Relaxed crystal structures

Ni10Si3O16 (R-3m), relaxed in r2SCAN+U:
{"group": "R-3m", "cell": {"a": 5.792, "c": 28.153}, "sites": [["Si", "3a", 0, 0, 0], ["Si", "6c", 0, 0, 0.1889], ["Ni", "9e", 0.5, 0, 0], ["Ni", "18h", 0.1628, 0.8372, 0.0861], ["Ni", "3b", 0, 0, 0.5], ["O", "6c", 0, 0, 0.3775], ["O", "6c", 0, 0, 0.1302], ["O", "18h", 0.8544, 0.1456, 0.037], ["O", "18h", 0.5097, 0.4903, 0.1259]]}
